Relaxed structures from a DFT study of interstitial H in amorphous In-Ga-Zn oxide (In:Ga:Zn = 1:2:1)

They can include metastable forms and reference structures, such as a clean host or a free molecule. Learned potentials proposed many of the starting structures, and made any amorphous part.

A periodic cell (Ga36HIn18O99Zn18, charge +1), relaxed in r2SCAN:
172
Lattice="13.0226 0 0 0 13.0226 0 0 0 13.0226" pbc="T T T"
O 11.023 12.943 0.128
O 0.899 12.144 0.228
Zn 7.068 1.553 0.29
O 2.101 6.554 0.386
O 6.504 9.188 0.456
Ga 5.99 7.416 0.56
Zn 8.99 6.876 0.735
O 4.084 11.118 0.736
O 10.912 2.884 0.902
O 7.32 3.575 0.954
Ga 10.883 9.149 1.016
Zn 2.233 11.024 1.114
O 6.022 13.015 1.059
O 1.488 9.297 1.37
O 8.626 1.214 1.541
O 11.943 7.661 1.559
In 12.354 12.188 1.611
O 4.533 2.437 1.723
O 9.889 5.367 1.652
O 9.285 8.532 1.763
In 5.936 10.833 1.782
In 9.115 3.204 2.104
In 5.527 4.429 2.067
In 1.613 5.548 2.084
O 11.703 10.348 2.108
O 5.707 6.595 2.189
O 8.058 11.346 2.21
Zn 12.421 2.921 2.348
Ga 11.456 6.083 2.336
O 1.347 2.337 2.622
O 12.774 4.829 2.588
Zn 5.022 0.655 2.659
O 3.296 4.619 2.716
Zn 0.248 8.637 2.678
Ga 8.196 0.052 2.861
Ga 3.115 2.801 2.942
O 12.254 0.859 2.954
Ga 8.453 9.669 2.957
O 1.053 11.926 3.075
O 6.697 9.229 3.196
O 1.189 7.018 3.483
O 5.115 11.74 3.545
Ga 1.139 0.754 3.577
O 10.693 3.044 3.63
Ga 5.644 7.811 3.63
O 4.038 8.705 3.732
O 6.757 0.799 3.813
O 3.406 1.163 3.821
O 8.09 3.93 3.85
O 5.279 3.709 4.03
O 9.624 0.047 4.087
Ga 10.961 1.307 4.244
O 11.129 6.42 4.217
Zn 3.747 10.603 4.288
O 12.588 9.127 4.514
O 9.496 9.738 4.466
Ga 0.349 10.84 4.475
Zn 10.79 8.367 4.616
In 9.716 4.831 4.749
Zn 0.073 5.944 4.859
In 2.59 7.764 4.864
In 6.811 2.656 5.01
O 5.902 6.678 5.043
O 1.987 10.155 5.067
Ga 5.952 12.463 5.121
Ga 4.924 5.104 5.195
O 1.179 0.831 5.415
O 0.635 4.197 5.51
In 9.731 11.54 5.481
O 3.244 5.662 5.583
O 12.14 11.669 5.56
O 7.494 11.665 5.764
In 3.26 0.84 5.941
O 11.56 1.289 5.967
O 4.068 11.891 5.966
O 8.894 6.292 6.112
O 5.651 1.026 6.201
O 0.984 7.161 6.165
Zn 12.37 3.018 6.283
O 10.499 3.818 6.361
Ga 2.225 4.305 6.391
Zn 12.876 8.716 6.532
Ga 12.877 0.029 6.625
O 8.108 2.1 6.551
O 3.313 2.826 6.626
O 6.001 4.382 6.562
Zn 7.048 6.12 6.603
O 3.586 8.573 6.63
O 10.894 8.573 6.917
H 11.172 4.963 7.024
In 2.652 10.61 7.092
O 11.575 5.848 7.333
Ga 10.093 6.921 7.341
Ga 9.492 2.869 7.532
Zn 7.185 10.912 7.526
O 10.162 11.53 7.534
O 1.445 12.395 7.513
Ga 7.001 0.999 7.596
Zn 4.897 3.236 7.739
Ga 4.986 8.455 7.822
In 2.155 7.282 7.919
O 1.074 9.341 7.901
O 6.44 7.348 8.038
O 8.391 9.454 8.034
O 2.078 5.084 8.102
O 5.451 10.214 8.137
O 12.503 3.279 8.191
Ga 10.186 9.807 8.182
O 12.218 0.294 8.472
O 7.389 12.537 8.549
O 9.465 1.445 8.716
O 6.161 2.089 8.788
Ga 10.425 12.923 8.791
In 12.912 5.183 8.924
O 9.214 4.032 8.959
O 9.196 6.891 9.008
O 3.808 7.84 9.078
Ga 7.762 8.082 9.051
O 2.897 11.043 9.204
Ga 1.322 12.138 9.349
O 0.696 7.041 9.391
O 4.092 3.426 9.574
In 12.801 2 9.734
Ga 4.628 10.847 9.706
Ga 2.669 4.51 9.818
O 10.887 9.338 9.813
In 0.753 8.998 10.046
Ga 9.68 5.408 10.071
O 11.446 5.773 10.309
O 0.291 10.976 10.327
O 1.253 0.628 10.43
Ga 5.576 2.727 10.4
O 1.002 3.834 10.357
O 10.168 12.146 10.424
Zn 7.062 12.752 10.408
In 8.943 2.598 10.531
O 5.131 12.369 10.569
O 7.01 3.756 10.846
O 3.188 5.946 10.794
O 7.993 8.664 10.806
O 5.201 9.425 10.786
Ga 3.903 7.916 10.903
O 11.046 2.194 10.973
Zn 11.587 11.009 10.978
Ga 9.808 8.823 11.224
O 2.412 8.868 11.415
O 8.109 0.991 11.626
O 9.221 4.572 11.691
Ga 6.737 9.71 11.743
Ga 12.004 6.714 11.819
O 7.459 11.373 11.823
O 12.921 8.272 11.943
O 5.339 1.866 12.018
Ga 1.349 0.613 12.303
Zn 0.741 3.897 12.303
O 10.265 7.378 12.255
In 9.245 12.252 12.347
Ga 7.079 4.638 12.433
O 4.569 7.243 12.49
O 10.358 10.153 12.463
In 4.632 12.734 12.527
Ga 3.539 5.608 12.56
Ga 11.42 1.647 12.677
O 0.212 2.002 12.7
O 3.026 1.001 12.847
O 12.47 5.254 12.83
O 2.604 3.938 12.855
Zn 10.693 4.525 12.905
O 7.37 6.407 12.872
Ga 1.532 8.246 12.917
Ga 3.93 2.668 12.995
O 5.108 4.577 12.975

A periodic cell (Ga36HIn18O99Zn18, charge +1), relaxed in HSE06:
172
Lattice="13.0226 0 0 0 13.0226 0 0 0 13.0226" pbc="T T T"
O 11.006 12.948 0.138
O 0.897 12.154 0.235
Zn 7.085 1.555 0.294
O 2.123 6.543 0.403
O 6.479 9.199 0.451
Ga 5.986 7.42 0.56
Zn 8.998 6.871 0.743
O 4.093 11.14 0.746
O 10.903 2.88 0.905
O 7.319 3.587 0.968
Ga 10.87 9.143 1.008
Zn 2.235 11 1.069
O 6.026 13.02 1.053
O 1.49 9.281 1.351
O 8.62 1.241 1.576
O 11.926 7.66 1.568
In 12.347 12.172 1.597
O 4.515 2.438 1.701
O 9.902 5.365 1.656
O 9.272 8.544 1.755
In 5.933 10.84 1.792
In 9.117 3.216 2.116
In 5.497 4.43 2.052
In 1.638 5.577 2.113
O 11.702 10.341 2.083
O 5.673 6.6 2.182
O 8.038 11.351 2.242
Ga 11.467 6.076 2.341
Zn 12.415 2.929 2.353
O 1.33 2.288 2.637
O 12.801 4.838 2.558
Zn 5.046 0.668 2.663
O 3.278 4.581 2.714
Zn 0.239 8.643 2.666
Ga 8.203 0.058 2.871
O 12.225 0.833 2.943
Ga 3.09 2.768 2.913
Ga 8.443 9.669 2.958
O 1.015 11.913 3.084
O 6.69 9.219 3.179
O 1.2 7.032 3.497
Ga 1.068 0.725 3.588
O 10.714 3.044 3.63
Ga 5.635 7.811 3.623
O 5.129 11.738 3.559
O 6.769 0.806 3.823
O 3.47 1.192 3.828
O 4.037 8.708 3.758
O 8.135 3.913 3.877
O 5.333 3.746 4.011
O 9.616 0.051 4.112
Ga 10.956 1.307 4.241
O 11.133 6.407 4.218
Zn 3.76 10.606 4.324
O 12.589 9.129 4.516
O 9.494 9.739 4.46
Ga 0.344 10.839 4.494
Zn 10.795 8.372 4.621
In 9.733 4.83 4.768
Zn 0.086 5.953 4.87
In 2.591 7.78 4.882
In 6.821 2.665 5.004
O 5.907 6.688 5.034
O 1.98 10.159 5.086
Ga 5.969 12.47 5.114
Ga 4.936 5.113 5.186
O 1.209 0.78 5.412
O 0.641 4.206 5.52
In 9.711 11.532 5.477
O 3.251 5.659 5.562
O 12.131 11.664 5.568
O 7.491 11.654 5.764
In 3.286 0.856 5.907
O 11.607 1.298 5.937
O 4.052 11.902 5.979
O 8.903 6.289 6.116
O 5.655 1.021 6.191
O 0.998 7.171 6.172
Zn 12.365 3.034 6.302
O 10.486 3.81 6.377
Ga 2.236 4.312 6.386
Zn 12.883 8.718 6.547
Ga 12.877 0.019 6.625
O 8.082 2.117 6.566
O 3.306 2.823 6.628
O 5.994 4.394 6.558
Zn 7.046 6.137 6.595
O 3.584 8.582 6.642
O 10.893 8.568 6.925
H 11.169 4.962 7.043
In 2.638 10.624 7.099
O 11.568 5.841 7.344
Ga 10.093 6.919 7.349
Ga 9.462 2.88 7.542
Zn 7.18 10.921 7.535
O 10.146 11.527 7.522
O 1.403 12.362 7.533
Ga 6.976 1.01 7.599
Zn 4.888 3.255 7.741
Ga 4.983 8.464 7.83
In 2.163 7.284 7.92
O 1.091 9.332 7.916
O 6.437 7.36 8.037
O 8.383 9.454 8.04
O 2.091 5.094 8.094
O 5.451 10.215 8.149
O 12.512 3.294 8.205
Ga 10.172 9.807 8.173
O 12.194 0.319 8.453
O 7.38 12.554 8.546
O 9.462 1.455 8.721
O 6.131 2.088 8.79
Ga 10.415 12.93 8.77
In 12.917 5.187 8.93
O 9.2 4.028 8.974
O 9.186 6.883 9.005
O 3.811 7.83 9.079
Ga 7.761 8.079 9.051
O 2.908 11.064 9.202
O 0.7 7.04 9.372
Ga 1.321 12.126 9.362
O 4.107 3.466 9.582
In 12.784 1.997 9.724
Ga 4.628 10.848 9.713
Ga 2.666 4.522 9.813
O 10.854 9.334 9.806
In 0.784 8.981 10.05
Ga 9.68 5.406 10.07
O 1.006 3.836 10.341
O 11.441 5.791 10.291
O 0.302 10.947 10.325
O 1.212 0.618 10.431
Ga 5.581 2.747 10.399
O 10.197 12.146 10.4
Zn 7.06 12.753 10.411
In 8.956 2.601 10.543
O 5.141 12.348 10.599
O 3.172 5.956 10.795
O 7.982 8.651 10.807
O 5.203 9.425 10.784
O 7.023 3.749 10.867
Ga 3.912 7.913 10.899
Zn 11.586 10.97 10.944
O 11.051 2.186 10.981
Ga 9.792 8.817 11.224
O 2.421 8.857 11.42
O 8.129 0.99 11.627
O 9.234 4.572 11.685
Ga 6.736 9.713 11.742
Ga 11.995 6.71 11.809
O 7.499 11.356 11.798
O 12.942 8.245 11.927
O 5.337 1.872 12.005
Ga 1.339 0.616 12.3
Zn 0.748 3.895 12.287
O 10.269 7.384 12.257
In 9.272 12.248 12.294
Ga 7.073 4.641 12.448
O 10.361 10.143 12.449
Ga 3.544 5.603 12.548
O 4.583 7.231 12.473
In 4.635 12.743 12.538
Ga 11.421 1.646 12.687
O 0.209 2.002 12.706
O 3.026 0.996 12.807
O 2.619 3.931 12.818
O 12.467 5.249 12.801
Zn 10.696 4.52 12.912
O 7.37 6.405 12.893
Ga 1.538 8.22 12.911
Ga 3.926 2.658 12.975
O 5.113 4.585 12.975

A periodic cell (Ga36In18O99Zn18), relaxed in r2SCAN:
171
Lattice="13.0226 0 0 0 13.0226 0 0 0 13.0226" pbc="T T T"
O 11.021 12.943 0.129
O 0.898 12.141 0.233
Zn 7.068 1.55 0.291
O 2.089 6.529 0.445
O 6.52 9.182 0.448
Ga 6.002 7.41 0.568
Zn 9.019 6.877 0.695
O 4.073 11.111 0.758
O 10.892 2.884 0.874
O 7.326 3.573 0.945
Ga 10.905 9.157 1.022
O 6.024 13.004 1.049
Zn 2.218 11.004 1.131
O 1.45 9.287 1.387
O 8.623 1.221 1.547
O 9.898 5.379 1.635
O 11.946 7.672 1.572
In 12.351 12.191 1.613
O 4.555 2.432 1.714
O 9.284 8.541 1.719
In 5.944 10.825 1.776
In 9.125 3.216 2.097
In 5.544 4.423 2.069
O 11.652 10.38 2.13
In 1.61 5.561 2.195
O 5.732 6.591 2.2
O 8.069 11.354 2.197
Zn 12.426 2.905 2.317
Ga 11.469 6.085 2.351
O 12.759 4.799 2.451
O 1.37 2.321 2.624
Zn 5.044 0.646 2.659
O 3.316 4.603 2.698
Zn 0.253 8.6 2.732
Ga 8.22 0.055 2.867
O 12.261 0.867 2.949
Ga 3.136 2.787 2.937
Ga 8.475 9.674 2.932
O 1.048 11.915 3.071
O 6.717 9.228 3.183
O 5.13 11.726 3.544
Ga 1.136 0.743 3.572
O 10.708 3.054 3.602
O 1.15 7.013 3.561
Ga 5.669 7.812 3.634
O 4.058 8.7 3.74
O 6.771 0.789 3.815
O 3.455 1.161 3.817
O 8.089 3.931 3.836
O 5.295 3.706 4.033
O 9.642 0.067 4.098
O 11.111 6.432 4.203
Ga 10.979 1.337 4.255
Zn 3.757 10.598 4.304
O 9.499 9.759 4.448
O 12.581 9.137 4.542
Ga 0.352 10.839 4.492
Zn 10.777 8.378 4.665
In 9.713 4.841 4.76
In 2.617 7.749 4.873
In 6.829 2.65 5.003
O 5.933 6.681 5.044
O 1.995 10.166 5.078
Ga 5.962 12.448 5.117
Ga 4.956 5.106 5.198
Zn 12.91 6.006 5.237
O 1.231 0.783 5.401
O 0.636 4.21 5.506
In 9.758 11.548 5.479
O 3.27 5.654 5.56
O 12.146 11.692 5.563
O 7.505 11.667 5.769
In 3.299 0.841 5.931
O 11.625 1.323 5.953
O 4.086 11.87 5.97
O 8.924 6.323 6.097
O 5.623 1.011 6.186
O 1.084 7.24 6.209
Zn 12.26 3.154 6.303
O 10.392 3.749 6.316
Ga 2.231 4.312 6.37
Ga 12.901 0.06 6.621
O 8.06 2.068 6.57
O 3.32 2.835 6.618
O 6.022 4.393 6.571
Zn 7.092 6.125 6.602
O 3.619 8.593 6.649
Zn 12.863 8.704 6.59
O 10.876 8.601 6.877
O 11.845 6.037 7.092
In 2.655 10.611 7.103
Ga 10.24 6.808 7.29
Ga 9.448 2.867 7.536
Zn 7.189 10.924 7.532
O 10.161 11.541 7.537
O 1.452 12.398 7.525
Ga 6.946 0.991 7.604
Zn 4.882 3.277 7.745
Ga 5.012 8.461 7.842
O 1.074 9.358 7.945
In 2.179 7.309 7.975
O 6.457 7.34 8.036
O 8.389 9.48 8.041
O 2.085 5.105 8.084
O 12.437 3.29 8.204
Ga 10.188 9.8 8.155
O 5.47 10.216 8.169
O 12.233 0.302 8.478
O 7.352 12.543 8.563
O 9.454 1.439 8.721
O 6.098 2.081 8.787
In 12.871 5.232 8.767
Ga 10.44 12.935 8.791
O 9.248 6.866 8.935
O 9.139 4.02 8.962
Ga 7.821 8.055 9.005
O 3.84 7.847 9.11
O 2.901 11.049 9.22
Ga 1.318 12.147 9.357
O 0.731 7.028 9.462
O 4.085 3.485 9.578
In 12.813 2.032 9.732
Ga 4.629 10.84 9.727
Ga 2.635 4.545 9.824
O 10.895 9.344 9.794
Ga 9.664 5.395 10.046
In 0.766 9.007 10.078
O 11.434 5.774 10.197
O 0.985 3.846 10.327
O 1.257 0.64 10.437
Ga 5.548 2.74 10.4
O 0.305 10.989 10.358
O 10.172 12.151 10.421
Zn 7.056 12.749 10.425
In 8.941 2.588 10.537
O 5.128 12.363 10.591
O 3.18 5.964 10.824
O 8.009 8.634 10.777
O 5.192 9.427 10.822
O 6.999 3.741 10.853
Ga 3.899 7.913 10.94
O 11.043 2.177 10.961
Zn 11.585 11.006 10.96
Ga 9.824 8.809 11.206
O 2.407 8.859 11.464
O 8.108 0.98 11.636
O 9.223 4.566 11.677
Ga 12.02 6.696 11.701
Ga 6.762 9.684 11.727
O 7.481 11.347 11.807
O 12.906 8.266 11.948
O 5.325 1.859 12.01
O 10.269 7.329 12.18
Ga 1.342 0.613 12.309
Zn 0.744 3.906 12.28
In 9.253 12.24 12.345
Ga 7.077 4.639 12.429
O 4.554 7.245 12.534
O 10.374 10.133 12.45
In 4.613 12.723 12.541
Ga 3.522 5.604 12.592
Ga 11.415 1.646 12.665
O 0.207 2.005 12.709
O 12.462 5.254 12.727
O 2.611 3.918 12.814
O 3.018 0.993 12.871
Zn 10.7 4.543 12.9
O 7.376 6.408 12.861
Ga 1.504 8.209 12.949
Ga 3.929 2.661 12.994
O 5.111 4.585 12.985

A periodic cell (Ga36In18O99Zn18), relaxed in HSE06:
171
Lattice="13.0226 0 0 0 13.0226 0 0 0 13.0226" pbc="T T T"
O 11.001 12.952 0.135
O 0.891 12.153 0.238
Zn 7.085 1.552 0.297
O 6.492 9.195 0.442
O 2.115 6.527 0.462
Ga 5.998 7.416 0.568
Zn 9.028 6.873 0.701
O 4.077 11.133 0.771
O 10.884 2.881 0.878
O 7.322 3.587 0.962
Ga 10.89 9.161 1.025
O 6.026 13.008 1.046
Zn 2.215 10.99 1.095
O 1.442 9.281 1.361
O 8.614 1.249 1.582
O 9.913 5.379 1.639
O 11.925 7.678 1.584
In 12.339 12.181 1.6
O 4.533 2.433 1.695
O 9.267 8.555 1.711
In 5.937 10.832 1.789
In 9.127 3.229 2.11
In 5.509 4.424 2.058
O 11.633 10.389 2.115
In 1.632 5.58 2.212
O 5.696 6.596 2.191
O 8.045 11.36 2.233
Zn 12.419 2.917 2.326
O 12.785 4.813 2.425
Ga 11.479 6.083 2.359
O 1.349 2.271 2.635
Zn 5.065 0.66 2.665
O 3.295 4.565 2.707
Zn 0.257 8.596 2.721
Ga 8.222 0.061 2.878
O 12.229 0.842 2.94
Ga 3.106 2.753 2.911
Ga 8.462 9.675 2.937
O 1.011 11.904 3.075
O 6.708 9.219 3.167
Ga 1.063 0.716 3.586
O 10.727 3.054 3.6
O 1.179 7.032 3.557
Ga 5.66 7.811 3.628
O 5.139 11.725 3.558
O 6.779 0.796 3.827
O 3.514 1.191 3.827
O 4.057 8.701 3.765
O 8.137 3.915 3.865
O 5.351 3.744 4.02
O 9.629 0.073 4.123
O 11.115 6.42 4.208
Ga 10.97 1.337 4.253
Zn 3.766 10.599 4.336
O 9.493 9.757 4.446
O 12.585 9.138 4.537
Ga 0.346 10.839 4.503
Zn 10.786 8.386 4.669
In 9.73 4.841 4.784
In 2.621 7.753 4.886
In 6.841 2.658 4.997
O 5.939 6.689 5.037
O 1.987 10.174 5.094
Ga 5.972 12.454 5.116
Ga 4.969 5.114 5.194
Zn 12.909 6 5.267
O 1.256 0.734 5.398
O 0.643 4.211 5.52
O 3.279 5.651 5.546
In 9.736 11.541 5.475
O 12.135 11.684 5.568
O 7.5 11.656 5.769
In 3.319 0.856 5.9
O 11.668 1.326 5.922
O 4.072 11.882 5.982
O 8.934 6.313 6.109
O 5.627 1.006 6.181
O 1.091 7.244 6.21
Zn 12.261 3.152 6.322
O 10.384 3.723 6.319
Ga 2.242 4.316 6.366
Ga 12.898 0.045 6.62
O 8.033 2.086 6.586
O 3.313 2.83 6.623
O 6.015 4.404 6.573
Zn 7.09 6.141 6.598
Zn 12.875 8.711 6.598
O 3.617 8.599 6.659
O 10.881 8.599 6.886
O 11.838 6.031 7.102
In 2.644 10.623 7.105
Ga 10.241 6.813 7.3
Ga 9.421 2.874 7.546
Zn 7.185 10.931 7.542
O 10.147 11.54 7.525
O 1.411 12.363 7.541
Ga 6.921 1.002 7.608
Zn 4.875 3.291 7.748
Ga 5.009 8.469 7.848
In 2.188 7.308 7.969
O 6.457 7.355 8.035
O 1.095 9.348 7.955
O 8.384 9.479 8.045
O 2.096 5.112 8.076
Ga 10.176 9.802 8.148
O 12.455 3.303 8.216
O 5.468 10.218 8.178
O 12.212 0.328 8.456
O 7.34 12.558 8.562
O 9.451 1.447 8.727
O 6.074 2.08 8.793
In 12.878 5.237 8.767
Ga 10.434 12.943 8.77
O 9.241 6.861 8.935
O 9.133 4.018 8.973
Ga 7.821 8.054 9.007
O 3.844 7.834 9.107
O 2.914 11.069 9.214
O 0.739 7.027 9.437
Ga 1.319 12.133 9.366
O 4.102 3.524 9.587
In 12.802 2.028 9.722
Ga 4.631 10.842 9.731
Ga 2.634 4.554 9.817
O 10.863 9.339 9.787
Ga 9.67 5.394 10.045
In 0.8 8.989 10.078
O 11.435 5.792 10.176
O 0.996 3.837 10.314
O 1.22 0.626 10.436
Ga 5.555 2.762 10.402
O 0.317 10.957 10.351
O 10.206 12.149 10.398
Zn 7.051 12.753 10.428
In 8.957 2.595 10.547
O 5.136 12.341 10.624
O 3.162 5.971 10.825
O 8 8.625 10.779
O 5.196 9.426 10.815
O 7.011 3.741 10.876
Ga 3.908 7.908 10.933
Zn 11.589 10.964 10.929
O 11.05 2.168 10.965
Ga 9.811 8.802 11.206
O 2.419 8.85 11.464
O 8.127 0.982 11.634
O 9.245 4.563 11.667
Ga 12.013 6.691 11.693
Ga 6.761 9.689 11.726
O 7.521 11.333 11.782
O 12.929 8.238 11.928
O 5.324 1.869 12
O 10.271 7.328 12.177
Ga 1.332 0.616 12.305
Zn 0.752 3.901 12.262
In 9.28 12.239 12.287
Ga 7.06 4.642 12.449
O 10.381 10.12 12.438
O 4.573 7.231 12.51
Ga 3.525 5.602 12.581
In 4.615 12.732 12.554
Ga 11.416 1.648 12.672
O 0.204 2.004 12.712
O 12.463 5.249 12.7
O 3.017 0.99 12.828
O 2.622 3.917 12.795
Zn 10.706 4.54 12.909
O 7.376 6.406 12.883
Ga 1.511 8.189 12.94
Ga 3.924 2.652 12.976
O 5.112 4.595 12.987

A periodic cell (Ga36HIn18O99Zn18, charge +1), relaxed in r2SCAN:
172
Lattice="13.0226 0 0 0 13.0226 0 0 0 13.0226" pbc="T T T"
Zn 10.797 4.545 0.003
O 11.046 12.982 0.114
O 0.899 12.174 0.215
Zn 7.069 1.554 0.255
O 2.145 6.6 0.413
O 6.541 9.205 0.416
Ga 6.04 7.429 0.516
Zn 9.007 6.913 0.746
O 4.076 11.129 0.735
O 10.932 2.872 0.945
O 7.319 3.565 0.949
O 6.021 0 1.04
Ga 10.898 9.272 1.127
Zn 2.227 11.077 1.144
O 1.454 9.352 1.382
O 8.623 1.179 1.517
O 11.916 7.731 1.561
In 12.376 12.291 1.62
O 4.528 2.437 1.703
O 9.901 5.418 1.673
O 9.276 8.573 1.725
In 5.94 10.829 1.765
In 9.101 3.17 2.093
In 5.546 4.431 2.054
In 1.584 5.544 2.068
O 5.759 6.596 2.141
O 11.633 10.516 2.189
O 8.042 11.336 2.237
Zn 12.418 2.971 2.41
Ga 11.431 6.18 2.409
Zn 5.003 0.646 2.645
O 1.362 2.431 2.637
O 12.73 4.888 2.615
O 3.313 4.67 2.679
Zn 0.285 8.632 2.716
Ga 8.185 0.045 2.868
O 12.27 0.932 2.994
Ga 3.153 2.848 2.951
Ga 8.45 9.662 2.989
O 1.084 12.001 3.058
O 6.689 9.208 3.178
O 1.193 7.012 3.493
O 5.092 11.729 3.525
Ga 1.188 0.829 3.581
Ga 5.622 7.796 3.587
O 10.649 3.064 3.659
O 4.015 8.693 3.703
O 6.73 0.785 3.802
O 3.355 1.167 3.812
O 8.028 3.906 3.8
O 5.215 3.639 3.992
O 9.617 0.059 4.091
Ga 10.948 1.32 4.271
O 11.081 6.452 4.271
Zn 3.711 10.597 4.256
Ga 0.331 10.906 4.435
O 12.595 9.191 4.461
O 9.489 9.729 4.491
In 9.652 4.843 4.702
Zn 0.039 6.008 4.884
In 2.629 7.708 4.875
Zn 10.788 8.376 4.906
In 6.784 2.635 5.007
O 5.837 6.625 4.978
Ga 4.869 5.044 5.145
O 1.963 10.217 5.083
Ga 5.922 12.443 5.12
O 1.134 0.925 5.421
O 0.591 4.259 5.518
In 9.731 11.541 5.485
O 12.129 11.78 5.506
O 3.21 5.628 5.561
O 7.474 11.67 5.771
O 4.073 11.907 5.943
In 3.216 0.839 5.957
O 11.468 1.387 6.029
O 5.607 1.03 6.19
O 8.767 6.038 6.238
O 1.003 7.204 6.179
Zn 12.264 3.168 6.279
O 10.39 3.913 6.405
Ga 2.179 4.306 6.406
O 8.113 1.963 6.491
O 5.945 4.32 6.509
Zn 0.011 8.885 6.471
Ga 12.862 0.103 6.617
O 3.258 2.823 6.641
Zn 6.915 6.115 6.581
O 3.616 8.579 6.61
O 11.149 8.678 6.853
In 2.705 10.642 7.089
Ga 9.545 2.649 7.435
O 11.499 6.116 7.499
H 11.452 7.104 7.452
Zn 7.268 10.869 7.537
O 10.157 11.49 7.542
O 1.462 12.442 7.478
Ga 6.954 0.95 7.574
Zn 4.863 3.209 7.728
Ga 9.761 5.468 7.681
Ga 4.999 8.489 7.826
O 1.18 9.368 7.941
In 2.155 7.316 7.951
O 6.43 7.363 8.017
O 8.465 9.389 7.984
O 2.071 5.12 8.104
Ga 10.28 9.692 8.094
O 5.474 10.245 8.115
O 12.488 3.326 8.176
O 12.222 0.304 8.461
O 7.37 12.513 8.549
O 9.483 1.383 8.751
O 6.169 2.091 8.763
O 9.317 4.013 8.773
Ga 10.443 12.853 8.804
In 12.897 5.219 8.894
Ga 7.845 8.009 8.982
O 9.058 6.635 9.138
O 3.813 7.89 9.087
O 2.948 11.138 9.186
Ga 1.344 12.178 9.319
O 0.694 7.061 9.45
O 4.121 3.467 9.573
In 12.803 2.034 9.704
Ga 4.677 10.905 9.683
Ga 2.681 4.537 9.817
O 10.936 9.329 9.794
In 0.76 9.033 10.059
O 1.018 3.845 10.335
O 0.322 11.015 10.316
O 1.254 0.664 10.404
Ga 5.622 2.762 10.376
O 11.504 5.64 10.398
Zn 7.103 12.812 10.405
In 9.015 2.709 10.469
O 10.206 12.133 10.461
Ga 9.696 5.815 10.637
O 5.176 12.415 10.567
O 8.033 8.707 10.743
O 7.064 3.806 10.802
O 3.181 5.981 10.791
O 5.216 9.487 10.788
Ga 3.925 7.979 10.907
O 11.076 2.229 10.962
Zn 11.629 11.012 11.006
Ga 9.838 8.872 11.199
O 2.42 8.906 11.432
O 8.146 1.069 11.586
Ga 6.788 9.744 11.702
O 9.263 4.488 11.828
Ga 12.161 6.686 11.781
O 7.504 11.413 11.821
O 5.367 1.909 11.998
O 10.183 7.2 11.986
O 12.931 8.295 11.973
Ga 1.358 0.627 12.271
Zn 0.781 3.886 12.276
In 9.254 12.346 12.348
Ga 7.079 4.628 12.433
O 4.604 7.266 12.465
O 10.429 10.098 12.481
In 4.637 12.733 12.514
Ga 3.559 5.641 12.551
Ga 11.442 1.687 12.664
O 0.234 2.019 12.707
O 3.041 1.015 12.804
O 2.635 3.966 12.838
O 7.423 6.413 12.821
O 12.568 5.278 12.884
Ga 1.56 8.288 12.944
Ga 3.941 2.678 12.971
O 5.137 4.606 12.958
